Relaxed structures from a DFT study of these cases:
- dichlorobis(cyclopentadienyl)hafnium adsorbed on a full inhibitor layer of butanethiol (bound by BuSH → C4H9* + S* + ½ H2; 2.7 per nm²) on bare W(110)
- the reaction [S]* + HfCp2Cl2 → Cl* + [S]Hf(C5H5)2Cl* (HfCp2Cl2 = dichlorobis(cyclopentadienyl)hafnium) at a full inhibitor layer of butanethiol (bound by BuSH → C4H9* + S* + ½ H2; 2.7 per nm²) on bare W(110)
- the reaction HfCp2Cl2 → C10H9Cl2Hf* + H* (by C-H scission; HfCp2Cl2 = dichlorobis(cyclopentadienyl)hafnium) at a full inhibitor layer of butanethiol (bound by BuSH → C4H9* + S* + ½ H2; 2.7 per nm²) on bare W(110)
- dichlorobis(cyclopentadienyl)hafnium adsorbed on a full inhibitor layer of butanethiol (bound by BuSH → C4H9* + S* + ½ H2; 2.7 per nm²), less one molecule per cell, on bare W(110)
- the reaction HfCp2Cl2 → Hf(C5H5)2Cl* + Cl* (HfCp2Cl2 = dichlorobis(cyclopentadienyl)hafnium) at a full inhibitor layer of butanethiol (bound by BuSH → C4H9* + S* + ½ H2; 2.7 per nm²), less one molecule per cell, on bare W(110)

They can include metastable forms and reference structures, such as a clean host or a free molecule. Learned potentials proposed many of the starting structures, and made any amorphous part.

A slab (C26Cl2H46HfS4W84), relaxed in r2SCAN+rVV10 with the first 42 atoms held:
163
Lattice="12.9382 0 0 -5.9863 11.47 0 0 0 30" pbc="T T F"
W 3.862 0.273 6
W 11.586 0.819 6
W 6.373 1.365 6
W 1.159 1.912 6
W 8.883 2.458 6
W 3.669 3.004 6
W -1.545 3.55 6
W 6.179 4.096 6
W 0.965 4.643 6
W 8.69 5.189 6
W 3.476 5.735 6
W -1.738 6.281 6
W 5.986 6.827 6
W 0.772 7.374 6
W 8.497 7.92 6
W 3.283 8.466 6
W -1.931 9.012 6
W 5.793 9.558 6
W 0.579 10.104 6
W -4.635 10.651 6
W 3.09 11.197 6
W 0 0 8.235
W 7.724 0.546 8.235
W 2.51 1.092 8.235
W 10.235 1.639 8.235
W 5.021 2.185 8.235
W -0.193 2.731 8.235
W 7.531 3.277 8.235
W 2.317 3.823 8.235
W 10.042 4.37 8.235
W 4.828 4.916 8.235
W -0.386 5.462 8.235
W 7.338 6.008 8.235
W 2.124 6.554 8.235
W -3.09 7.101 8.235
W 4.635 7.647 8.235
W -0.579 8.193 8.235
W 7.145 8.739 8.235
W 1.931 9.285 8.235
W -3.283 9.832 8.235
W 4.441 10.378 8.235
W -0.772 10.924 8.235
W -1.545 3.543 10.423
W 0.982 4.627 10.439
W 3.882 0.263 10.453
W 11.584 0.82 10.495
W 6.373 1.37 10.464
W 1.169 1.903 10.467
W 8.894 2.465 10.487
W 3.665 2.993 10.463
W 6.188 4.107 10.502
W 8.697 5.179 10.487
W 3.473 5.741 10.489
W -1.731 6.291 10.481
W 5.976 6.842 10.468
W 0.781 7.36 10.473
W 8.475 7.926 10.452
W 3.272 8.479 10.461
W -1.931 9.005 10.488
W 5.789 9.564 10.502
W 0.566 10.082 10.475
W -4.642 10.659 10.482
W 3.093 11.198 10.471
W 7.792 0.48 12.604
W 2.577 1.079 12.619
W -0.237 2.755 12.615
W 4.752 4.854 12.626
W -0.363 5.417 12.592
W -3.192 7.157 12.615
W -0.731 10.969 12.627
W 0.053 0.015 12.67
W 10.24 1.667 12.714
W 5.083 2.186 12.686
W 7.47 3.24 12.731
W 2.318 3.813 12.653
W 10.026 4.388 12.672
W 7.303 6.076 12.696
W 2.091 6.504 12.686
W 4.608 7.671 12.682
W 7.161 8.827 12.713
W 1.956 9.231 12.664
W -3.264 9.825 12.682
W 4.482 10.395 12.694
W -0.673 8.234 12.83
H 0.682 8.697 13.913
S -1.672 6.366 14.314
S 1.334 2.186 14.37
S 8.428 4.686 14.41
S 5.599 6.255 14.377
C 2.826 7.829 14.426
C -1.434 9.549 14.449
C 9.335 0.522 14.485
C 6.336 10.193 14.47
H 10.589 2.374 14.602
H 1.73 5.858 14.572
H 8.227 0.422 14.683
H 5.402 1.713 14.657
C 6.188 2.519 14.717
H 2.433 8.871 14.654
H 5.238 10.162 14.701
H 3.853 7.9 14.822
H 6.658 11.193 14.841
H 7.206 8.185 14.939
H 3.707 11.036 14.903
C -2.801 9.582 15.018
C -0.813 10.744 15.04
H 0.249 10.942 15.023
H 7.035 1.909 15.052
H -3.412 8.698 15.131
C 2.03 6.789 15.201
C 9.908 1.699 15.251
C 6.938 9.15 15.429
H 9.112 2.398 15.52
H 1.05 7.195 15.473
C 4.196 0.026 15.793
H 4.702 3.635 15.808
H 6.26 4.417 15.768
H 7.878 9.539 15.803
C -2.99 10.798 15.752
C 5.781 3.443 15.865
H 3.677 5.747 16.117
H 11.594 0.732 16.184
H -3.898 11.114 16.24
H 4.336 0.993 16.251
H -0.994 3.213 16.348
H 5.09 8.429 16.289
H 1.703 4.26 16.373
C 2.716 6.172 16.415
H 1.72 9.237 16.405
C 10.773 1.395 16.468
C 6.054 8.821 16.63
H 6.954 6.894 17.014
H 7.006 0.274 17.056
C 11.328 2.677 17.076
C 1.838 5.105 17.055
H 2.937 6.977 17.126
H 10.164 0.848 17.198
Hf -1.308 9.59 17.191
H 5.842 9.754 17.166
H 7.226 2.711 17.277
C 6.147 2.917 17.252
H 0.843 5.494 17.29
Cl -1.918 7.294 17.345
C 1.178 9.531 17.29
H 10.522 3.349 17.382
H 5.647 1.964 17.453
C 6.731 7.819 17.553
C 0.814 10.858 17.636
H 7.674 8.216 17.938
H -0.992 2.468 17.95
H 2.281 4.723 17.976
H 6.321 4.855 18.202
C 5.791 3.911 18.349
H 4.72 4.128 18.342
H 0.837 7.601 18.347
C 0.734 8.674 18.323
H 6.096 7.571 18.405
Cl -3.009 10.273 18.754
C 0.119 10.813 18.859
H 6.05 3.532 19.339
C 0.059 9.46 19.28
H 5.659 0.182 19.369
H -0.45 9.094 20.158

A slab (C16H36S4W84), relaxed in r2SCAN+rVV10 with the first 42 atoms held:
140
Lattice="12.9382 0 0 -5.9863 11.47 0 0 0 25" pbc="T T F"
W 3.862 0.273 6
W 11.586 0.819 6
W 6.373 1.365 6
W 1.159 1.912 6
W 8.883 2.458 6
W 3.669 3.004 6
W -1.545 3.55 6
W 6.179 4.096 6
W 0.965 4.643 6
W 8.69 5.189 6
W 3.476 5.735 6
W -1.738 6.281 6
W 5.986 6.827 6
W 0.772 7.374 6
W 8.497 7.92 6
W 3.283 8.466 6
W -1.931 9.012 6
W 5.793 9.558 6
W 0.579 10.104 6
W -4.635 10.651 6
W 3.09 11.197 6
W 0 0 8.235
W 7.724 0.546 8.235
W 2.51 1.092 8.235
W 10.235 1.639 8.235
W 5.021 2.185 8.235
W -0.193 2.731 8.235
W 7.531 3.277 8.235
W 2.317 3.823 8.235
W 10.042 4.37 8.235
W 4.828 4.916 8.235
W -0.386 5.462 8.235
W 7.338 6.008 8.235
W 2.124 6.554 8.235
W -3.09 7.101 8.235
W 4.635 7.647 8.235
W -0.579 8.193 8.235
W 7.145 8.739 8.235
W 1.931 9.285 8.235
W -3.283 9.832 8.235
W 4.441 10.378 8.235
W -0.772 10.924 8.235
W 3.886 0.274 10.445
W -1.532 3.528 10.41
W 3.262 8.474 10.448
W 0.571 10.119 10.437
W 11.601 0.818 10.48
W 6.382 1.39 10.478
W 1.166 1.899 10.478
W 8.88 2.454 10.474
W 3.665 2.996 10.484
W 6.18 4.109 10.503
W 0.972 4.63 10.473
W 8.694 5.186 10.454
W 3.466 5.749 10.498
W -1.747 6.271 10.499
W 5.967 6.849 10.462
W 0.765 7.359 10.482
W 8.478 7.898 10.477
W -1.951 8.986 10.48
W 5.798 9.559 10.501
W -4.628 10.642 10.506
W 3.095 11.208 10.477
W 7.771 0.487 12.623
W -0.234 2.742 12.619
W 10.034 4.288 12.563
W 7.273 6.066 12.646
W -0.576 8.254 12.642
W 1.917 9.233 12.608
W -3.242 9.819 12.61
W 4.431 10.419 12.618
W -0.746 10.904 12.588
W 2.612 1.041 12.652
W 10.241 1.635 12.71
W 5.111 2.185 12.698
W 7.485 3.3 12.748
W 2.334 3.824 12.658
W 4.762 4.885 12.655
W -0.441 5.435 12.667
W 2.091 6.542 12.712
W 4.594 7.72 12.701
W -5.917 11.437 12.716
W -3.154 7.06 12.754
W 7.156 8.834 12.759
C 9.436 0.401 14.434
S 1.362 2.213 14.362
S 8.747 5.121 14.362
S 5.645 6.342 14.396
S -1.348 6.884 14.423
C 2.714 7.925 14.433
H 10.545 2.349 14.576
H 1.651 5.931 14.57
H 2.225 8.93 14.648
H 8.352 0.219 14.689
H 5.44 1.808 14.661
C 6.367 2.486 14.697
C 6.894 10.136 14.706
H 3.745 8.065 14.82
H 3.922 10.915 14.775
H 7.693 8.084 14.946
H -5.62 11.119 14.992
H 7.07 1.724 15.058
H 5.868 10.113 15.08
C 9.966 1.585 15.227
C 1.985 6.848 15.214
H 1.015 7.235 15.535
C 7.679 9.062 15.471
H -4.2 9.342 15.535
H 9.129 2.199 15.575
H 5.19 4.029 15.631
C 6.074 3.431 15.863
H 11.791 0.743 15.967
H 6.897 4.141 16
H 3.658 5.759 16.017
H -1.026 3.231 16.272
H 1.632 4.329 16.347
C 10.939 1.3 16.361
C 2.724 6.198 16.375
H 6.037 8.532 16.743
C 7.098 8.784 16.858
C 11.419 2.591 17.01
C 1.863 5.137 17.047
H 7.739 6.722 16.984
H 10.444 0.654 17.095
H 4.967 2.025 17.058
H 2.995 6.985 17.088
C 5.834 2.687 17.174
H 6.691 2.035 17.388
H 10.583 3.155 17.432
H 0.916 5.558 17.393
H 7.142 9.704 17.452
C 7.826 7.647 17.561
H -4.048 7.868 17.671
H -0.804 2.392 17.809
H 2.372 4.696 17.906
H 4.777 4.32 18.126
C 5.612 3.647 18.335
H 6.496 4.266 18.501
H 7.414 7.465 18.555
H 5.392 3.117 19.264

A slab (C16H36S4W84), relaxed in r2SCAN+rVV10 with the first 42 atoms held:
140
Lattice="12.9382 0 0 -5.9863 11.47 0 0 0 25" pbc="T T F"
W 3.862 0.273 6
W 11.586 0.819 6
W 6.373 1.365 6
W 1.159 1.912 6
W 8.883 2.458 6
W 3.669 3.004 6
W -1.545 3.55 6
W 6.179 4.096 6
W 0.965 4.643 6
W 8.69 5.189 6
W 3.476 5.735 6
W -1.738 6.281 6
W 5.986 6.827 6
W 0.772 7.374 6
W 8.497 7.92 6
W 3.283 8.466 6
W -1.931 9.012 6
W 5.793 9.558 6
W 0.579 10.104 6
W -4.635 10.651 6
W 3.09 11.197 6
W 0 0 8.235
W 7.724 0.546 8.235
W 2.51 1.092 8.235
W 10.235 1.639 8.235
W 5.021 2.185 8.235
W -0.193 2.731 8.235
W 7.531 3.277 8.235
W 2.317 3.823 8.235
W 10.042 4.37 8.235
W 4.828 4.916 8.235
W -0.386 5.462 8.235
W 7.338 6.008 8.235
W 2.124 6.554 8.235
W -3.09 7.101 8.235
W 4.635 7.647 8.235
W -0.579 8.193 8.235
W 7.145 8.739 8.235
W 1.931 9.285 8.235
W -3.283 9.832 8.235
W 4.441 10.378 8.235
W -0.772 10.924 8.235
W -1.53 3.531 10.423
W 3.249 8.475 10.435
W 0.559 10.118 10.448
W 3.868 0.271 10.465
W 11.592 0.816 10.48
W 6.364 1.368 10.469
W 1.165 1.896 10.497
W 8.885 2.457 10.474
W 3.676 3 10.5
W 6.186 4.126 10.492
W 0.982 4.628 10.469
W 8.711 5.182 10.462
W 3.483 5.748 10.495
W -1.733 6.269 10.489
W 5.978 6.847 10.466
W 0.767 7.363 10.476
W 8.475 7.896 10.459
W -1.945 9.003 10.49
W 5.789 9.55 10.491
W -4.642 10.636 10.508
W 3.084 11.205 10.462
W 7.775 0.539 12.632
W 5.094 2.258 12.638
W -0.211 2.725 12.637
W 2.381 3.868 12.645
W 10.054 4.321 12.615
W -0.417 5.433 12.644
W -0.59 8.235 12.643
W 1.888 9.246 12.594
W -3.296 9.782 12.602
W 4.398 10.425 12.596
W 2.543 1.009 12.706
W 10.272 1.634 12.712
W 7.525 3.246 12.669
W 4.826 4.917 12.687
W 7.377 6.038 12.665
W 2.106 6.564 12.719
W -3.118 7.126 12.699
W 4.545 7.721 12.668
W -0.76 10.933 12.705
W -5.942 11.385 12.714
W 7.092 8.753 12.784
C 9.457 0.367 14.406
C 4.47 0.939 14.391
S 1.416 2.453 14.383
S 8.485 4.647 14.403
S -1.425 6.81 14.412
S 5.938 6.823 14.404
C 2.699 7.926 14.442
H 10.585 2.304 14.591
H 1.621 5.943 14.573
H 2.19 8.927 14.637
H 8.36 0.233 14.653
H 4.822 1.986 14.679
C 7.098 9.949 14.72
H -0.485 10.431 14.688
H 3.931 10.859 14.724
H 3.416 0.904 14.757
H 3.719 8.085 14.833
H -5.784 11.081 14.779
C 10.007 1.52 15.226
C 1.993 6.839 15.227
H -3.747 9.657 15.243
H 6.129 9.733 15.187
C -0.706 11.422 15.225
H 6.264 0.386 15.413
H 9.176 2.125 15.599
H 1.039 7.213 15.609
H 8.129 8.354 15.713
C -4.746 9.447 15.664
H 11.829 0.625 15.908
H 3.689 5.688 15.858
C 10.994 1.185 16.333
H -0.944 3.104 16.301
C 2.817 6.166 16.316
H -2.334 10.581 16.341
H 1.635 4.356 16.432
C -1.34 10.984 16.538
H -0.417 9.032 16.66
C 11.505 2.443 17.022
H 3.198 6.945 16.987
H 10.499 0.522 17.053
C 1.996 5.148 17.093
C -4.849 10.021 17.079
H -4.493 11.058 17.078
H 4.508 0.404 17.163
C -0.477 9.952 17.249
H 7.031 10.065 17.363
H 0.54 10.326 17.394
H 10.685 3.001 17.482
H 1.127 5.618 17.559
H -0.708 2.202 17.8
H -3.056 9.012 17.778
H 2.59 4.68 17.879
C -4.086 9.182 18.097
H 8.385 8.2 18.205
H -0.878 9.696 18.23
H -4.062 9.655 19.08

A slab (C26Cl2H46HfS4W84), relaxed in r2SCAN+rVV10 with the first 42 atoms held:
163
Lattice="12.9382 0 0 -5.9863 11.47 0 0 0 30" pbc="T T F"
W 3.862 0.273 6
W 11.586 0.819 6
W 6.373 1.365 6
W 1.159 1.912 6
W 8.883 2.458 6
W 3.669 3.004 6
W -1.545 3.55 6
W 6.179 4.096 6
W 0.965 4.643 6
W 8.69 5.189 6
W 3.476 5.735 6
W -1.738 6.281 6
W 5.986 6.827 6
W 0.772 7.374 6
W 8.497 7.92 6
W 3.283 8.466 6
W -1.931 9.012 6
W 5.793 9.558 6
W 0.579 10.104 6
W -4.635 10.651 6
W 3.09 11.197 6
W 0 0 8.235
W 7.724 0.546 8.235
W 2.51 1.092 8.235
W 10.235 1.639 8.235
W 5.021 2.185 8.235
W -0.193 2.731 8.235
W 7.531 3.277 8.235
W 2.317 3.823 8.235
W 10.042 4.37 8.235
W 4.828 4.916 8.235
W -0.386 5.462 8.235
W 7.338 6.008 8.235
W 2.124 6.554 8.235
W -3.09 7.101 8.235
W 4.635 7.647 8.235
W -0.579 8.193 8.235
W 7.145 8.739 8.235
W 1.931 9.285 8.235
W -3.283 9.832 8.235
W 4.441 10.378 8.235
W -0.772 10.924 8.235
W 3.891 0.274 10.448
W -1.543 3.545 10.434
W 3.256 8.476 10.418
W 0.572 10.111 10.428
W 11.591 0.818 10.484
W 6.368 1.372 10.488
W 1.167 1.903 10.477
W 8.886 2.463 10.483
W 3.681 3.011 10.527
W 6.178 4.106 10.524
W 0.982 4.631 10.455
W 8.709 5.179 10.468
W 3.468 5.73 10.513
W -1.738 6.271 10.476
W 5.982 6.842 10.479
W 0.767 7.364 10.471
W 8.468 7.899 10.46
W -1.938 9.007 10.473
W 5.796 9.56 10.487
W -4.648 10.635 10.488
W 3.085 11.208 10.46
W 7.772 0.521 12.628
W 2.544 1.013 12.578
W -0.243 2.765 12.611
W -0.386 5.418 12.62
W -3.102 7.143 12.646
W 4.527 7.753 12.628
W -0.593 8.245 12.639
W 1.885 9.246 12.581
W -3.277 9.83 12.591
W 4.405 10.429 12.603
W 10.266 1.64 12.696
W 7.536 3.24 12.699
W 2.327 3.795 12.722
W 10.016 4.343 12.684
W 4.865 4.979 12.663
W 7.464 5.977 12.719
W 2.095 6.574 12.707
W -0.787 10.937 12.689
W -5.943 11.428 12.733
W 5.095 2.154 12.793
W 7.128 8.752 12.762
S 1.223 1.978 14.342
S 5.897 6.808 14.31
C 9.442 0.331 14.357
S -1.442 6.712 14.352
C 2.638 7.944 14.457
H 8.353 0.234 14.641
Cl 4.006 3.78 14.643
S 8.417 4.56 14.638
H 1.696 5.92 14.623
H 3.874 10.775 14.621
C 4.974 0.432 14.719
H 10.821 2.038 14.718
H 2.147 8.946 14.658
C 7.214 9.901 14.685
H 6.911 11.001 14.72
H 5.17 1.54 14.816
H 3.67 8.086 14.826
H 3.921 0.345 15.017
H -3.599 10.206 15.06
H -0.051 9.266 15.235
H 6.353 9.47 15.214
C 10.087 1.363 15.272
C 1.933 6.865 15.251
H 0.929 7.192 15.53
H 9.328 2.061 15.628
C -4.494 9.815 15.586
H 0.884 11.465 15.72
H 6.946 2.37 15.835
H -4.293 8.76 15.798
C -0.188 11.304 15.878
H 5.541 11.432 16.019
H -1.505 9.615 16.123
C -0.43 9.818 16.105
H 3.699 6.031 16.157
H -2.986 7.193 16.284
C 10.878 0.742 16.418
H 1.794 4.369 16.473
H -1.904 4.754 16.476
C 2.697 6.344 16.461
H -0.472 2.203 16.557
H 0.994 0.139 16.65
H 5.551 0.37 16.806
C 6.936 2.728 16.855
H 5.061 3.92 16.945
C -4.678 10.588 16.894
H 10.167 0.225 17.078
C -3.042 6.553 17.148
C 11.701 1.755 17.194
C 1.956 5.209 17.155
C -2.473 5.252 17.249
H 2.838 7.184 17.152
Hf 8.012 4.921 17.29
H -2.655 11.243 17.307
C 5.94 3.537 17.437
Cl 6.378 6.677 17.445
C 0.222 9.306 17.379
H 1.307 9.454 17.354
H 7.425 10.127 17.437
H 0.975 5.541 17.508
H 0.033 8.239 17.524
H 11.069 2.562 17.56
H 8.842 1.926 17.703
C 7.947 2.515 17.827
C -3.443 10.653 17.781
H 2.516 4.838 18.017
H -3.031 9.66 17.98
H 12.199 1.297 18.051
H -0.161 9.833 18.258
C 9.248 6.845 18.361
C 10.145 4.748 18.527
H 8.69 7.741 18.578
H -3.672 11.12 18.741
C 6.324 3.82 18.772
H 10.434 3.792 18.933
C 7.554 3.178 19.016
C 9.366 5.722 19.207
H 5.781 4.443 19.465
H 8.106 3.196 19.942
H 8.965 5.634 20.205

A slab (C16ClH36S3W84), relaxed in r2SCAN+rVV10 with the first 42 atoms held:
140
Lattice="12.9382 0 0 -5.9863 11.47 0 0 0 30" pbc="T T F"
W 3.862 0.273 6
W 11.586 0.819 6
W 6.373 1.365 6
W 1.159 1.912 6
W 8.883 2.458 6
W 3.669 3.004 6
W -1.545 3.55 6
W 6.179 4.096 6
W 0.965 4.643 6
W 8.69 5.189 6
W 3.476 5.735 6
W -1.738 6.281 6
W 5.986 6.827 6
W 0.772 7.374 6
W 8.497 7.92 6
W 3.283 8.466 6
W -1.931 9.012 6
W 5.793 9.558 6
W 0.579 10.104 6
W -4.635 10.651 6
W 3.09 11.197 6
W 0 0 8.235
W 7.724 0.546 8.235
W 2.51 1.092 8.235
W 10.235 1.639 8.235
W 5.021 2.185 8.235
W -0.193 2.731 8.235
W 7.531 3.277 8.235
W 2.317 3.823 8.235
W 10.042 4.37 8.235
W 4.828 4.916 8.235
W -0.386 5.462 8.235
W 7.338 6.008 8.235
W 2.124 6.554 8.235
W -3.09 7.101 8.235
W 4.635 7.647 8.235
W -0.579 8.193 8.235
W 7.145 8.739 8.235
W 1.931 9.285 8.235
W -3.283 9.832 8.235
W 4.441 10.378 8.235
W -0.772 10.924 8.235
W -1.555 3.552 10.448
W 0.987 4.634 10.449
W 8.714 5.188 10.441
W 8.472 7.916 10.443
W 3.271 8.468 10.441
W 0.572 10.099 10.435
W 3.888 0.273 10.453
W 11.584 0.824 10.483
W 6.362 1.358 10.482
W 1.163 1.905 10.481
W 8.878 2.463 10.474
W 3.677 3.007 10.531
W 6.172 4.091 10.506
W 3.478 5.733 10.522
W -1.735 6.284 10.464
W 5.99 6.835 10.481
W 0.768 7.365 10.485
W -1.932 9.001 10.482
W 5.794 9.559 10.498
W -4.651 10.639 10.49
W 3.088 11.204 10.469
W 7.766 0.513 12.621
W 2.536 1.012 12.586
W -0.227 2.748 12.615
W 7.559 3.29 12.607
W 10.018 4.387 12.618
W -0.346 5.411 12.611
W 7.375 6.003 12.631
W -3.169 7.134 12.637
W 1.886 9.24 12.588
W -3.284 9.823 12.596
W 4.408 10.451 12.622
W 10.25 1.685 12.721
W 2.328 3.799 12.737
W 4.873 4.956 12.691
W 2.099 6.558 12.722
W 4.538 7.75 12.682
W -0.623 8.205 12.671
W -0.785 10.919 12.682
W -5.954 11.433 12.742
W 5.101 2.138 12.786
W 7.117 8.781 12.779
S -1.654 6.412 14.35
C 9.432 0.41 14.395
S 1.232 1.99 14.359
S 5.947 6.711 14.38
C 2.678 7.934 14.449
H 8.337 0.278 14.637
H 10.576 2.327 14.623
H 1.727 5.913 14.641
C 4.98 0.444 14.696
Cl 4.029 3.756 14.667
H 2.2 8.942 14.654
C 7.188 9.922 14.704
H 3.907 10.9 14.714
H 6.894 11.023 14.746
H 5.217 1.545 14.791
H 3.715 8.075 14.821
H 3.929 0.383 15.007
H -3.627 10.214 15.086
C 9.975 1.549 15.243
H -0.048 9.286 15.2
H 6.317 9.498 15.225
C 1.964 6.865 15.255
H 0.962 7.207 15.526
H 9.142 2.153 15.612
C -4.521 9.811 15.605
H 6.874 0.03 15.7
H -4.309 8.754 15.798
C -0.181 11.321 15.856
H 11.732 0.554 15.953
H -1.48 9.622 16.137
C -0.408 9.832 16.086
H 3.71 6.018 16.183
H -0.885 3.019 16.339
C 10.929 1.169 16.365
H 1.801 4.381 16.492
C 2.711 6.349 16.478
H 1.059 0.143 16.706
H 5.544 0.385 16.782
C -4.703 10.563 16.926
H 10.385 0.542 17.081
C 11.512 2.394 17.055
C 1.95 5.226 17.169
H 2.85 7.194 17.163
C 0.289 9.323 17.338
H 1.371 9.479 17.278
H 7.347 10.155 17.423
H -2.644 11.008 17.439
H 10.726 3.004 17.506
H 0.963 5.565 17.495
H 0.113 8.256 17.492
H -0.726 2.108 17.842
C -3.505 10.486 17.862
H 2.489 4.862 18.045
H -3.209 9.45 18.045
H -0.069 9.849 18.227
H -3.728 10.947 18.826

A molecule (C10ClH10HfS, net moment 1 μB), relaxed in r2SCAN+rVV10:
23
C10ClH10HfS
S 0.085 -0.034 -2.799
Hf 0.156 0.443 -0.456
C -1.748 1.411 0.866
C -2.139 1.484 -0.488
C -2.292 0.163 -0.973
C -1.968 -0.729 0.078
C -1.646 0.046 1.22
H -1.521 2.251 1.503
H -2.262 2.388 -1.064
H -2.603 -0.118 -1.966
H -1.981 -1.806 0.017
H -1.373 -0.337 2.191
C 1.68 -0.343 1.334
C 1.065 -1.512 0.8
C 1.516 -1.678 -0.519
C 2.42 -0.615 -0.811
C 2.532 0.189 0.34
H 1.543 0.05 2.33
H 0.375 -2.157 1.32
H 1.222 -2.459 -1.202
H 2.936 -0.465 -1.746
H 3.116 1.089 0.428
Cl 0.886 2.74 -0.402

A slab (C22Cl2H37HfS3W84), relaxed in r2SCAN+rVV10 with the first 42 atoms held:
149
Lattice="12.9382 0 0 -5.9863 11.47 0 0 0 27.5" pbc="T T F"
W 3.862 0.273 6
W 11.586 0.819 6
W 6.373 1.365 6
W 1.159 1.912 6
W 8.883 2.458 6
W 3.669 3.004 6
W -1.545 3.55 6
W 6.179 4.096 6
W 0.965 4.643 6
W 8.69 5.189 6
W 3.476 5.735 6
W -1.738 6.281 6
W 5.986 6.827 6
W 0.772 7.374 6
W 8.497 7.92 6
W 3.283 8.466 6
W -1.931 9.012 6
W 5.793 9.558 6
W 0.579 10.104 6
W -4.635 10.651 6
W 3.09 11.197 6
W 0 0 8.235
W 7.724 0.546 8.235
W 2.51 1.092 8.235
W 10.235 1.639 8.235
W 5.021 2.185 8.235
W -0.193 2.731 8.235
W 7.531 3.277 8.235
W 2.317 3.823 8.235
W 10.042 4.37 8.235
W 4.828 4.916 8.235
W -0.386 5.462 8.235
W 7.338 6.008 8.235
W 2.124 6.554 8.235
W -3.09 7.101 8.235
W 4.635 7.647 8.235
W -0.579 8.193 8.235
W 7.145 8.739 8.235
W 1.931 9.285 8.235
W -3.283 9.832 8.235
W 4.441 10.378 8.235
W -0.772 10.924 8.235
W -1.542 3.541 10.428
W 5.978 6.851 10.437
W 3.882 0.263 10.451
W 11.591 0.82 10.486
W 6.383 1.373 10.478
W 1.166 1.904 10.47
W 8.879 2.462 10.488
W 3.676 2.993 10.473
W 6.176 4.099 10.482
W 0.973 4.64 10.465
W 8.685 5.201 10.479
W 3.477 5.742 10.475
W -1.746 6.279 10.505
W 0.774 7.366 10.486
W 8.484 7.923 10.48
W 3.273 8.471 10.471
W -1.94 8.991 10.471
W 5.797 9.57 10.488
W 0.581 10.112 10.456
W -4.634 10.649 10.487
W 3.089 11.211 10.49
W 2.551 1.101 12.616
W -0.204 2.78 12.623
W 2.351 3.867 12.63
W 10.086 4.293 12.617
W 4.816 4.916 12.605
W 7.303 6.036 12.621
W 4.622 7.677 12.627
W 1.934 9.273 12.632
W 4.422 10.418 12.636
W -0.814 10.919 12.58
W 7.71 0.553 12.679
W 10.275 1.625 12.727
W 5.043 2.213 12.693
W 7.533 3.258 12.665
W -0.409 5.465 12.669
W 2.131 6.557 12.717
W -3.102 7.095 12.719
W -0.573 8.253 12.657
W 7.153 8.746 12.711
W -3.304 9.851 12.654
W -5.968 11.457 12.707
S 1.462 2.379 14.368
S 8.495 4.833 14.366
C 2.906 7.856 14.393
C 10.98 0.179 14.506
S -1.363 6.876 14.45
C -4.905 9.915 14.472
H 10.392 2.371 14.588
H 1.772 5.924 14.623
H 4.004 7.933 14.673
H 6.78 8.076 14.676
H 2.502 8.87 14.677
H -3.799 9.859 14.713
H 4.424 10.745 14.847
H -5.147 10.929 14.844
H 12.011 0.023 14.867
C 10.473 1.422 15.242
C 2.244 6.788 15.245
Cl 5.054 2.688 15.296
C 7.296 8.874 15.311
Cl 7.384 0.01 15.491
H -1.197 9.944 15.525
H 3.062 0.505 15.597
H 9.459 1.27 15.606
H 4.018 5.665 15.652
H 1.36 7.201 15.74
H -3.967 7.614 15.737
H 6.452 9.353 15.819
H -0.493 1.793 16.002
H -1.623 4.003 16.007
C 3.179 6.084 16.221
H 2.098 4.215 16.347
H 6.866 6.362 16.348
C 8.159 8.095 16.293
C 3.583 0.093 16.449
C 11.416 1.874 16.361
C -1.48 10.504 16.409
H 7.924 3.379 16.606
C 11.175 3.3 16.833
H 3.599 6.842 16.895
Hf 5.8 1.102 17.007
C 2.478 4.992 17.014
C 7.349 7.05 17.048
H -4.309 8.802 16.987
H 11.316 1.161 17.19
H 10.165 3.441 17.222
C 7.474 2.901 17.465
H -1.06 3.571 17.624
H 1.634 5.396 17.58
H 3.162 4.516 17.723
H 7.984 6.457 17.71
H 6.568 7.518 17.655
C -0.956 10.325 17.717
C 3.522 0.581 17.781
H 5.664 4.152 17.799
H 8.829 1.187 17.879
H -0.223 9.587 18.009
H 2.902 1.396 18.127
C 7.939 1.744 18.128
C 6.267 3.305 18.09
C -1.591 11.261 18.57
C 7.009 1.409 19.138
C 5.977 2.387 19.121
H -1.425 11.365 19.63
H 7.081 0.571 19.815
H 5.119 2.418 19.775
